Relaxed structures: Pca21 Bi2MoO6(100) on Pbam Bi2Al4O9(100)

1 cell of Bi2MoO6(100) on 2 of Bi2Al4O9(100), with [001] along [001]; the film is strained by +3.7% and +0.1% in the plane and −0.1% along its normal. The learned potential PET-MAD placed the film on the substrate, for up to three pairs of terminations. DFT then relaxed up to 6 Å on each side of the interface, with the rest of the substrate held and the rest of the film rigid, and the same atoms of each slab alone.

The interface (40 Al, 48 Bi, 14 Mo and 174 O atoms), relaxed in r2SCAN+rVV10:
276
Lattice="5.6766 0 0 0 16.2032 0 0 0 56" pbc="T T F"
Bi 0.001 1.065 7.471
Bi 0.001 9.166 7.471
O 0.001 7.503 8.684
O 0.001 15.604 8.684
O 1.371 1.789 8.795
O 4.304 1.779 8.799
O 1.371 9.891 8.795
O 4.304 9.881 8.799
O 2.837 7.452 8.885
O 2.837 15.554 8.885
Al 2.838 2.262 9.568
Al 2.838 10.364 9.568
Al 1.436 7.83 9.849
Al 4.241 7.832 9.846
Al 1.436 15.932 9.849
Al 4.241 15.933 9.846
O 2.837 3.84 10.189
O 2.837 11.942 10.189
O 5.676 0.478 10.922
O 2.834 0.953 10.889
O 5.676 8.58 10.922
O 2.834 9.054 10.889
O 1.448 6.399 10.991
O 4.227 6.402 10.991
O 1.448 14.501 10.991
O 4.227 14.503 10.991
Al 2.839 5.299 11.114
Al 2.839 13.4 11.114
Bi 0 2.693 11.241
Bi 0 10.794 11.241
Bi 5.676 6.749 12.515
Bi 5.676 14.851 12.515
Al 2.837 1.318 12.66
O 0 4.592 12.703
Al 2.837 9.42 12.66
O 0 12.694 12.703
O 1.407 2.356 12.839
O 4.268 2.356 12.836
O 2.838 4.758 12.783
O 1.407 10.458 12.839
O 4.268 10.458 12.836
O 2.838 12.86 12.783
O 2.838 0 13.804
Al 1.477 4.051 13.804
Al 4.199 4.051 13.804
O 2.838 8.102 13.804
Al 1.477 12.152 13.804
Al 4.199 12.152 13.804
O 1.421 5.721 14.778
O 4.256 5.721 14.778
O 1.421 13.822 14.778
O 4.256 13.822 14.778
O 2.838 3.345 14.861
O 0 3.496 14.905
Al 2.838 6.788 14.949
O 2.838 11.447 14.861
O 0 11.598 14.905
Al 2.838 14.89 14.949
Bi 0 1.337 15.088
Bi 0 9.439 15.088
Bi 0 5.388 16.367
Bi 0 13.49 16.367
Al 2.838 2.737 16.507
Al 2.838 10.839 16.507
O 2.838 7.396 16.594
O 0 7.547 16.55
O 2.838 15.497 16.594
O 0 15.649 16.55
O 1.421 1.67 16.678
O 4.256 1.67 16.678
O 1.421 9.771 16.678
O 4.256 9.771 16.678
Al 1.477 0 17.652
Al 4.199 0 17.652
O 2.838 4.051 17.652
Al 1.477 8.102 17.652
Al 4.199 8.102 17.652
O 2.838 12.152 17.652
O 1.421 6.432 18.625
O 4.256 6.432 18.625
O 1.421 14.533 18.625
O 4.256 14.533 18.625
O 2.838 0.706 18.709
O 2.838 8.807 18.709
O 0 0.554 18.753
Al 2.838 5.364 18.796
O 0 8.656 18.753
Al 2.838 13.466 18.796
Bi 0 2.713 18.936
Bi 0 10.815 18.936
Bi 0 6.764 20.215
Bi 0 14.866 20.215
Al 2.838 1.313 20.355
O 0 4.605 20.398
O 2.838 4.757 20.442
Al 2.838 9.415 20.355
O 0 12.707 20.398
O 2.838 12.858 20.442
O 1.421 2.381 20.526
O 4.256 2.381 20.526
O 1.421 10.482 20.526
O 4.256 10.482 20.526
O 2.838 0 21.499
Al 1.477 4.051 21.499
Al 4.199 4.051 21.499
O 2.838 8.102 21.499
Al 1.477 12.152 21.499
Al 4.199 12.152 21.499
O 4.291 5.736 22.424
O 1.43 5.745 22.492
O 2.833 11.469 22.482
O 4.261 13.844 22.486
O 1.403 13.853 22.486
O 2.838 3.323 22.569
O 0.004 3.524 22.643
Al 2.874 6.774 22.637
Bi 5.649 9.422 22.637
O 0.006 11.604 22.582
Al 2.836 14.897 22.648
Bi 5.656 1.375 22.963
Bi 5.676 5.434 24.062
O 1.444 9.717 24.109
O 4.209 9.854 24.134
Al 2.773 10.863 24.108
Bi 0.003 13.444 24.063
Al 2.82 2.814 24.275
O 5.643 7.621 24.263
O 2.993 7.16 24.408
O 2.831 15.291 24.427
O 5.654 15.695 24.413
O 1.438 1.669 24.514
O 4.183 1.654 24.504
O 2.818 4.35 25.126
O 2.653 12.289 25.063
Al 4.172 8.524 25.31
Al 1.36 8.387 25.353
Al 4.238 0.043 25.535
Al 1.324 0.098 25.581
Al 2.793 13.856 25.654
Al 2.854 5.939 25.777
O 1.31 6.553 26.341
O 2.764 8.916 26.265
O 5.584 8.946 26.354
O 4.247 14.408 26.366
O 1.371 14.494 26.37
O 2.799 0.541 26.557
O 5.578 0.356 26.851
O 4.076 6.427 26.995
O 4.234 3.44 27.588
O 1.233 2.599 27.665
Bi 0.11 7.53 27.874
Bi 5.659 14.715 27.981
Bi 2.891 1.248 28.527
Mo 5.659 3.45 28.567
O 0.308 5.184 28.932
Bi 3.023 5.875 29.059
O 1.55 15.934 29.57
O 4.291 15.823 29.784
O 4.386 7.32 29.931
O 2.078 3.268 29.994
O 5.008 2.655 30.052
O 1.72 7.326 30.054
O 4.242 11.29 30.342
O 0.747 12.993 30.474
Bi 2.768 14.528 30.915
O 3.751 5.032 31.016
Bi 5.572 0.555 31.282
Bi 0.098 6.296 31.328
Bi 2.885 8.743 31.327
Mo 5.667 11.581 31.265
O 0.759 9.934 31.367
Mo 3.038 3.363 31.464
O 3.374 1.609 31.752
O 2.131 11.955 32.526
O 1.619 15.482 32.461
O 1.792 3.804 32.609
O 4.552 7.575 32.596
O 4.37 15.357 32.571
O 1.688 7.564 32.756
O 4.999 12.022 32.888
O 4.605 3.648 32.973
O 3.574 9.842 33.624
O 0.672 1.676 33.71
Bi 2.771 0.514 33.891
Bi 5.647 8.823 33.972
Mo 2.983 11.57 33.981
Mo 0.23 3.404 34.145
Bi 2.813 6.259 34.181
Bi 5.544 14.241 34.154
O 0.717 5.212 34.419
O 3.461 13.286 34.481
O 1.661 11.236 35.118
O 2.159 3.15 35.227
O 4.548 7.522 35.358
O 1.625 15.621 35.358
O 1.706 7.526 35.498
O 4.461 15.625 35.496
O 4.997 3.149 35.635
O 4.5 11.237 35.742
O 3.552 5.215 36.442
O 0.622 13.288 36.378
Bi 0.065 6.264 36.679
Bi 2.841 14.366 36.669
Mo 3.001 3.474 36.753
Mo 0.165 11.56 36.839
Bi 5.673 0.669 36.924
Bi 2.898 8.767 36.914
O 3.461 1.747 37.215
O 0.716 9.819 37.151
O 1.664 3.797 37.855
O 2.164 11.882 37.959
O 4.546 7.51 38.091
O 1.626 15.616 38.09
O 1.712 7.505 38.234
O 4.464 15.612 38.237
O 5.003 11.883 38.367
O 4.502 3.796 38.474
O 0.618 1.743 39.113
O 3.555 9.817 39.177
Bi 2.834 0.67 39.402
Bi 0.06 8.769 39.408
Mo 3.003 11.559 39.486
Mo 0.163 3.471 39.577
Bi 2.903 6.263 39.651
Bi 0.001 14.364 39.66
O 0.717 5.212 39.886
O 3.461 13.286 39.947
O 1.661 11.236 40.585
O 2.159 3.15 40.694
O 4.548 7.522 40.825
O 1.625 15.621 40.825
O 1.706 7.526 40.965
O 4.461 15.625 40.962
O 4.997 3.149 41.101
O 4.5 11.237 41.208
O 0.622 13.288 41.845
O 3.552 5.215 41.908
Bi 0.065 6.264 42.145
Bi 2.841 14.366 42.135
Mo 3.001 3.474 42.219
Mo 0.166 11.584 42.319
Bi 0.051 0.525 42.392
Bi 2.874 8.809 42.384
O 3.453 1.79 42.728
O 0.757 9.843 42.711
O 1.722 3.909 43.392
O 2.191 12.032 43.36
O 4.559 7.539 43.578
O 1.604 15.482 43.603
O 1.74 7.544 43.725
O 5.013 11.968 43.798
O 4.502 15.481 43.766
O 4.614 3.846 43.942
O 0.73 1.737 44.284
O 3.614 9.916 44.777
Bi 0.123 8.794 44.929
Bi 2.737 0.605 44.977
Mo 0.255 3.337 44.958
Mo 2.873 11.582 44.951
Bi 2.995 6.383 45.159
Bi 5.503 14.415 45.331
O 0.721 4.999 45.719
O 3.618 13.018 45.733
O 1.463 11.271 45.894
O 2.151 2.796 46.094
O 4.61 7.411 46.269
O 1.205 16.037 46.303
O 5.045 2.582 46.369
O 1.656 7.456 46.44
O 4.268 15.783 46.588
O 3.743 4.94 47.384
Bi 0.232 6.217 47.422
Bi 5.539 0.866 47.625
Mo 2.814 3.426 47.655
O 3.581 2.105 48.536
O 1.396 3.868 48.543

The strained slab of Pca21 Bi2MoO6(100) alone (28 Bi, 14 Mo and 84 O atoms), relaxed in r2SCAN+rVV10:
126
Lattice="5.6766 0 0 0 16.2032 0 0 0 34.56" pbc="T T F"
O 0.734 2.099 6.894
O 4.236 3.883 6.925
Bi 2.666 0.84 7.805
Mo 5.659 3.417 7.795
Bi 3.032 6.191 8.007
O 0.921 4.929 8.064
O 1.408 15.788 8.871
O 4.446 7.448 9.007
O 2.203 2.593 9.053
O 1.739 7.402 9.149
O 4.022 16.038 9.124
O 5.004 2.766 9.347
O 4.243 11.269 9.516
O 3.571 4.979 9.705
O 0.746 13.003 9.688
Bi 2.677 14.423 10.131
Bi 0.125 6.393 10.287
Mo 5.663 11.573 10.444
Bi 5.559 0.574 10.484
Mo 3.079 3.325 10.473
Bi 2.944 8.768 10.473
O 0.748 9.931 10.585
O 3.552 1.736 11.152
O 1.749 3.854 11.468
O 2.15 11.96 11.649
O 4.546 7.563 11.702
O 1.631 15.455 11.671
O 1.678 7.541 11.837
O 4.391 15.399 11.798
O 4.539 3.916 12.05
O 4.996 12.014 12.062
O 0.595 1.796 12.718
O 3.568 9.837 12.754
Bi 2.853 0.492 13.065
Bi 5.666 8.81 13.063
Mo 2.988 11.574 13.114
Mo 0.146 3.479 13.219
Bi 2.824 6.277 13.29
Bi 5.585 14.235 13.291
O 0.705 5.223 13.532
O 3.448 13.296 13.593
O 1.649 11.247 14.231
O 2.146 3.16 14.339
O 4.535 7.533 14.47
O 1.612 15.632 14.471
O 1.694 7.537 14.61
O 4.448 15.635 14.608
O 4.984 3.159 14.747
O 4.487 11.248 14.854
O 0.61 13.299 15.491
O 3.539 5.226 15.554
Bi 0.052 6.275 15.791
Bi 2.828 14.377 15.781
Mo 2.989 3.485 15.865
Bi 5.66 0.68 16.037
Bi 2.886 8.777 16.026
Mo 0.152 11.571 15.951
O 3.449 1.758 16.327
O 0.703 9.83 16.263
O 1.651 3.808 16.967
O 2.151 11.892 17.071
O 4.534 7.521 17.203
O 1.613 15.627 17.202
O 1.699 7.516 17.347
O 4.452 15.623 17.349
O 4.99 11.894 17.48
O 4.489 3.807 17.587
O 0.605 1.754 18.226
O 3.543 9.828 18.289
Bi 2.821 0.681 18.515
Bi 0.047 8.78 18.52
Mo 2.99 11.57 18.598
Mo 0.15 3.482 18.689
Bi 2.89 6.274 18.764
Bi 5.665 14.375 18.772
O 0.705 5.223 18.998
O 3.448 13.296 19.06
O 1.649 11.247 19.697
O 2.146 3.16 19.806
O 4.535 7.533 19.937
O 1.612 15.632 19.937
O 1.694 7.537 20.077
O 4.448 15.635 20.075
O 4.984 3.159 20.214
O 4.487 11.248 20.32
O 3.539 5.226 21.02
O 0.61 13.299 20.957
Bi 2.828 14.377 21.247
Mo 2.989 3.485 21.332
Bi 0.052 6.275 21.257
Mo 0.154 11.595 21.431
Bi 0.039 0.536 21.504
Bi 2.861 8.819 21.496
O 3.44 1.801 21.841
O 0.744 9.854 21.824
O 1.709 3.92 22.504
O 2.178 12.043 22.473
O 4.546 7.55 22.691
O 1.592 15.493 22.716
O 1.727 7.555 22.838
O 5 11.979 22.91
O 4.489 15.492 22.878
O 4.601 3.857 23.054
O 0.717 1.748 23.396
O 3.601 9.927 23.889
Bi 0.11 8.805 24.042
Bi 2.725 0.616 24.089
Mo 0.242 3.347 24.071
Mo 2.86 11.593 24.064
Bi 2.982 6.394 24.271
Bi 5.491 14.426 24.443
O 0.708 5.01 24.831
O 3.605 13.029 24.845
O 1.45 11.282 25.006
O 2.139 2.807 25.206
O 4.597 7.422 25.381
O 1.192 16.048 25.415
O 5.032 2.593 25.481
O 1.644 7.467 25.553
O 4.255 15.794 25.7
O 3.73 4.951 26.496
Bi 0.219 6.228 26.535
Bi 5.526 0.876 26.738
Mo 2.801 3.437 26.767
O 3.569 2.115 27.649
O 1.383 3.879 27.655

The interface (40 Al, 48 Bi, 14 Mo and 174 O atoms), relaxed in r2SCAN+rVV10:
276
Lattice="5.6766 0 0 0 16.2032 0 0 0 56" pbc="T T F"
Bi 0.001 1.065 7.43
Bi 0.001 9.166 7.43
O 0.001 7.503 8.643
O 0.001 15.604 8.643
O 1.371 1.789 8.754
O 4.304 1.779 8.758
O 2.837 7.452 8.844
O 1.371 9.891 8.754
O 4.304 9.881 8.758
O 2.837 15.554 8.844
Al 2.838 2.262 9.527
Al 2.838 10.364 9.527
Al 1.436 7.83 9.808
Al 4.241 7.832 9.804
Al 1.436 15.932 9.808
Al 4.241 15.933 9.804
O 2.837 3.84 10.148
O 2.837 11.942 10.148
O 2.834 0.953 10.848
O 2.834 9.054 10.848
O 5.676 0.478 10.881
O 1.448 6.399 10.95
O 5.676 8.58 10.881
O 1.448 14.501 10.95
O 4.227 6.402 10.95
O 4.227 14.503 10.95
Al 2.839 5.299 11.073
Al 2.839 13.4 11.073
Bi 0 2.693 11.199
Bi 0 10.794 11.199
Bi 5.676 6.749 12.474
Bi 5.676 14.851 12.474
Al 2.837 1.318 12.619
Al 2.837 9.42 12.619
O 0 4.592 12.662
O 2.838 4.758 12.742
O 0 12.694 12.662
O 2.838 12.86 12.742
O 1.407 2.356 12.798
O 4.268 2.356 12.795
O 1.407 10.458 12.798
O 4.268 10.458 12.795
O 2.838 0 13.763
Al 1.477 4.051 13.763
Al 4.199 4.051 13.763
O 2.838 8.102 13.763
Al 1.477 12.152 13.763
Al 4.199 12.152 13.763
O 1.421 5.721 14.736
O 4.256 5.721 14.736
O 1.421 13.822 14.736
O 4.256 13.822 14.736
O 2.838 3.345 14.82
O 2.838 11.447 14.82
O 0 3.496 14.864
Al 2.838 6.788 14.907
O 0 11.598 14.864
Al 2.838 14.89 14.907
Bi 0 1.337 15.047
Bi 0 9.439 15.047
Bi 0 5.388 16.326
Bi 0 13.49 16.326
Al 2.838 2.737 16.466
O 0 7.547 16.509
Al 2.838 10.839 16.466
O 0 15.649 16.509
O 1.421 1.67 16.637
O 4.256 1.67 16.637
O 2.838 7.396 16.553
O 1.421 9.771 16.637
O 4.256 9.771 16.637
O 2.838 15.497 16.553
Al 1.477 0 17.61
Al 4.199 0 17.61
O 2.838 4.051 17.61
Al 1.477 8.102 17.61
Al 4.199 8.102 17.61
O 2.838 12.152 17.61
O 1.421 6.432 18.584
O 4.256 6.432 18.584
O 1.421 14.533 18.584
O 4.256 14.533 18.584
O 0 0.554 18.712
O 2.838 0.706 18.668
O 0 8.656 18.712
O 2.838 8.807 18.668
Al 2.838 5.364 18.755
Al 2.838 13.466 18.755
Bi 0 2.713 18.895
Bi 0 10.815 18.895
Bi 0 6.764 20.174
Bi 0 14.866 20.174
Al 2.838 1.313 20.313
Al 2.838 9.415 20.313
O 0 4.605 20.357
O 2.838 4.757 20.401
O 0 12.707 20.357
O 2.838 12.858 20.401
O 1.421 2.381 20.484
O 4.256 2.381 20.484
O 1.421 10.482 20.484
O 4.256 10.482 20.484
O 2.838 0 21.458
Al 1.477 4.051 21.458
Al 4.199 4.051 21.458
O 2.838 8.102 21.458
Al 1.477 12.152 21.458
Al 4.199 12.152 21.458
O 1.419 5.728 22.432
O 4.283 5.734 22.378
O 1.411 13.856 22.449
O 2.837 3.326 22.482
O 2.841 11.452 22.494
O 4.253 13.857 22.459
O 5.675 3.491 22.57
Al 2.857 6.769 22.57
O 0 11.636 22.578
Al 2.83 14.908 22.613
Bi 5.672 1.359 22.758
Bi 5.648 9.423 22.797
Bi 5.669 5.451 24.03
Bi 0 13.447 24.004
Al 2.844 2.764 24.138
Al 2.824 10.864 24.159
O 4.203 1.627 24.299
O 1.438 1.677 24.321
O 2.922 7.139 24.312
O 5.665 7.639 24.288
O 1.445 9.765 24.278
O 4.241 9.816 24.339
O 5.672 15.704 24.323
O 2.805 15.347 24.401
O 2.925 4.177 25.119
O 2.766 12.357 25.065
Al 4.25 0.147 25.397
Al 1.362 0.202 25.412
Al 1.424 8.304 25.442
Al 4.242 8.34 25.497
Al 2.873 5.81 25.59
Al 2.823 13.926 25.662
O 1.346 6.346 26.152
O 4.243 14.613 26.345
O 2.797 0.826 26.428
O 4.273 6.397 26.4
O 2.809 8.759 26.383
O 1.399 14.612 26.373
O 0.025 8.623 26.626
O 5.617 0.587 26.65
Bi 0.066 6.854 27.758
Bi 0.046 15.053 27.841
Bi 3.072 1.459 28.431
O 1.708 0.051 29.039
O 1.804 3.034 29.174
O 5.016 4.406 29.209
O 4.657 8.334 29.429
O 4.785 11.107 29.494
O 2.331 12.525 29.513
Mo 0.732 4.107 30.193
Bi 0.489 9.568 30.176
O 1.377 5.734 30.517
Mo 3.732 12.198 30.466
O 4.424 13.802 30.816
Bi 3.953 6.867 30.882
Bi 1.431 14.982 30.916
O 0.11 3.415 31.694
O 0.302 11.421 31.824
O 2.81 -0.001 31.893
O 2.687 8.172 31.939
O 5.53 8.199 31.86
O 3.12 11.412 31.954
O 0.056 16.182 32.01
O 2.95 3.793 32.185
O 4.72 5.771 32.821
O 1.881 13.639 32.767
Bi 4.15 15.072 33.145
Bi 1.097 6.891 33.169
Mo 1.256 11.977 33.214
Mo 4.201 3.988 33.347
Bi 1.224 1.286 33.39
Bi 3.889 9.379 33.449
O 4.683 2.258 33.738
O 1.776 10.323 33.835
O 5.672 12.432 34.346
O 0.504 4.348 34.46
O 5.634 8.044 34.597
O 2.879 16.186 34.582
O 2.754 8.015 34.724
O 0.039 16.164 34.709
O 3.329 4.334 34.867
O 2.828 12.45 34.974
O 4.621 10.397 35.613
O 1.882 2.268 35.677
Bi 4.063 1.22 35.908
Bi 1.16 9.324 35.902
Mo 1.33 4.01 35.986
Mo 4.166 12.126 36.076
Bi 4.004 6.815 36.16
Bi 1.229 14.917 36.151
O 1.787 5.736 36.447
O 4.72 13.866 36.386
O 5.665 3.687 37.085
O 0.485 11.804 37.194
O 5.628 8.072 37.325
O 2.874 16.177 37.324
O 2.787 8.075 37.462
O 0.033 16.18 37.465
O 3.323 11.803 37.601
O 2.826 3.687 37.708
O 4.625 5.739 38.345
O 1.878 13.869 38.408
Bi 1.167 6.817 38.635
Bi 4.068 14.918 38.645
Mo 1.328 12.128 38.719
Mo 4.168 4.011 38.806
Bi 1.225 1.217 38.881
Bi 3.999 9.323 38.891
O 4.719 2.27 39.117
O 1.788 10.401 39.181
O 5.667 12.451 39.821
O 0.49 4.332 39.925
O 5.629 8.067 40.056
O 2.873 16.164 40.057
O 2.791 8.063 40.204
O 0.038 16.159 40.201
O 3.329 4.334 40.334
O 2.828 12.45 40.441
O 1.882 2.268 41.143
O 4.621 10.397 41.08
Bi 4.063 1.22 41.375
Bi 1.16 9.324 41.369
Mo 1.33 4.01 41.452
Mo 4.166 12.126 41.543
Bi 4.004 6.815 41.626
Bi 1.229 14.917 41.618
O 1.787 5.736 41.914
O 4.72 13.866 41.852
O 5.665 3.687 42.551
O 0.485 11.804 42.66
O 5.628 8.072 42.791
O 2.874 16.177 42.791
O 2.817 8.078 42.966
O 0.047 16.164 42.965
O 2.884 3.65 43.123
O 3.333 11.78 43.058
O 4.609 5.783 43.738
O 1.851 13.909 43.708
Bi 1.081 6.763 44.097
Bi 3.951 14.828 44.119
Mo 1.374 12.147 44.162
Mo 4.172 4.046 44.263
Bi 1.251 1.105 44.366
Bi 4.018 9.24 44.398
O 4.769 2.319 44.694
O 1.873 10.417 44.717
O 0.091 12.434 45.279
O 0.445 4.524 45.361
O 5.637 8.049 45.617
O 2.941 12.775 45.648
O 2.857 16.146 45.571
O 3.263 4.409 45.702
O 2.756 8.004 45.74
O 5.665 16.11 45.747
Bi 4.091 1.293 46.744
O 1.671 2.301 46.823
Bi 1.215 9.372 46.763
O 4.349 10.438 46.754
Mo 1.035 3.974 46.955
Mo 3.812 12.121 47.059
Bi 3.396 6.843 47.488
Bi 0.624 15.029 47.527
O 5.017 13.319 47.712
O 1.955 5.274 47.826
O 5.276 3.787 47.873
O 2.588 11.972 48.24
O 1.983 8.063 48.287
O 4.79 16.147 48.288

The strained slab of Pca21 Bi2MoO6(100) alone (28 Bi, 14 Mo and 84 O atoms), relaxed in r2SCAN+rVV10:
126
Lattice="5.6766 0 0 0 16.2032 0 0 0 33.6" pbc="T T F"
O 1.308 0.618 7.29
O 4.783 4.802 7.303
O 4.19 8.695 7.293
O 1.762 12.991 7.698
O 4.115 11.483 7.755
O 1.528 3.449 7.877
Bi 2.805 1.734 8.052
Bi 5.572 9.929 8.101
Mo 0.315 4.657 8.497
Mo 3.204 12.802 8.604
O 3.847 14.472 8.725
O 0.843 6.342 8.802
Bi 3.382 7.4 8.803
Bi 0.579 15.477 8.82
O 2.154 0.682 9.839
O 5.101 4.019 9.905
O 2.123 8.736 9.928
O 4.917 8.794 9.852
O 5.454 12.366 9.86
O 5.015 0.635 9.968
O 2.628 12.262 10.208
O 2.25 4.356 10.302
O 4.051 6.367 10.841
O 1.268 14.465 10.874
Bi 0.511 7.542 11.185
Bi 3.417 15.673 11.216
Mo 0.676 12.731 11.303
Bi 0.434 1.936 11.432
Mo 3.55 4.632 11.401
Bi 3.245 10 11.459
O 4.024 2.869 11.842
O 1.114 10.997 11.829
O 5.059 13.125 12.435
O 5.517 5 12.509
O 2.21 0.613 12.612
O 4.982 8.702 12.614
O 5.019 0.567 12.74
O 2.098 8.664 12.745
O 2.674 4.984 12.907
O 2.172 13.1 13.014
O 1.226 2.918 13.716
O 3.965 11.047 13.653
Bi 3.408 1.87 13.948
Bi 0.505 9.974 13.942
Mo 0.674 4.66 14.026
Mo 3.511 12.776 14.116
Bi 3.349 7.465 14.199
Bi 0.574 15.567 14.191
O 4.065 14.516 14.426
O 1.132 6.386 14.487
O 5.009 4.337 15.125
O 5.507 12.454 15.233
O 2.219 0.624 15.364
O 4.972 8.722 15.365
O 5.054 0.627 15.504
O 2.132 8.726 15.502
O 2.668 12.453 15.641
O 2.171 4.337 15.748
O 3.97 6.389 16.385
O 1.223 14.519 16.448
Bi 0.512 7.467 16.675
Bi 3.412 15.568 16.685
Mo 3.512 4.661 16.845
Mo 0.672 12.778 16.759
Bi 0.57 1.867 16.92
Bi 3.344 9.973 16.931
O 4.063 2.92 17.157
O 1.132 11.051 17.221
O 5.012 13.102 17.861
O 5.512 4.982 17.965
O 2.217 0.611 18.097
O 4.973 8.717 18.096
O 5.06 0.606 18.241
O 2.135 8.713 18.243
O 2.674 4.984 18.373
O 2.172 13.1 18.481
O 3.965 11.047 19.12
O 1.226 2.918 19.183
Bi 3.408 1.87 19.414
Bi 0.505 9.974 19.409
Mo 0.674 4.66 19.492
Mo 3.511 12.776 19.583
Bi 3.349 7.465 19.666
Bi 0.574 15.567 19.658
O 4.065 14.516 19.892
O 1.132 6.386 19.954
O 5.009 4.337 20.591
O 5.507 12.454 20.7
O 2.219 0.624 20.831
O 4.972 8.722 20.831
O 5.068 0.611 21.005
O 2.161 8.728 21.006
O 2.678 12.43 21.098
O 2.229 4.3 21.163
O 1.196 14.559 21.748
O 3.954 6.433 21.778
Bi 0.426 7.413 22.137
Mo 0.719 12.798 22.201
Bi 3.296 15.478 22.159
Mo 3.517 4.697 22.303
Bi 0.596 1.755 22.405
Bi 3.363 9.89 22.438
O 4.113 2.969 22.733
O 1.218 11.067 22.756
O 5.112 13.084 23.319
O 5.466 5.174 23.401
O 2.201 0.593 23.611
O 2.608 5.059 23.742
O 4.981 8.699 23.657
O 2.285 13.425 23.688
O 5.01 0.557 23.787
O 2.101 8.654 23.78
Bi 3.435 1.943 24.784
Bi 0.56 10.022 24.803
O 3.694 11.088 24.794
O 1.016 2.951 24.863
Mo 0.38 4.624 24.995
Mo 3.157 12.771 25.099
Bi 2.741 7.493 25.528
Bi 5.645 15.679 25.567
O 4.362 13.969 25.752
O 4.621 4.437 25.913
O 1.3 5.924 25.866
O 4.135 0.594 26.328
O 1.328 8.713 26.327
O 1.933 12.622 26.28
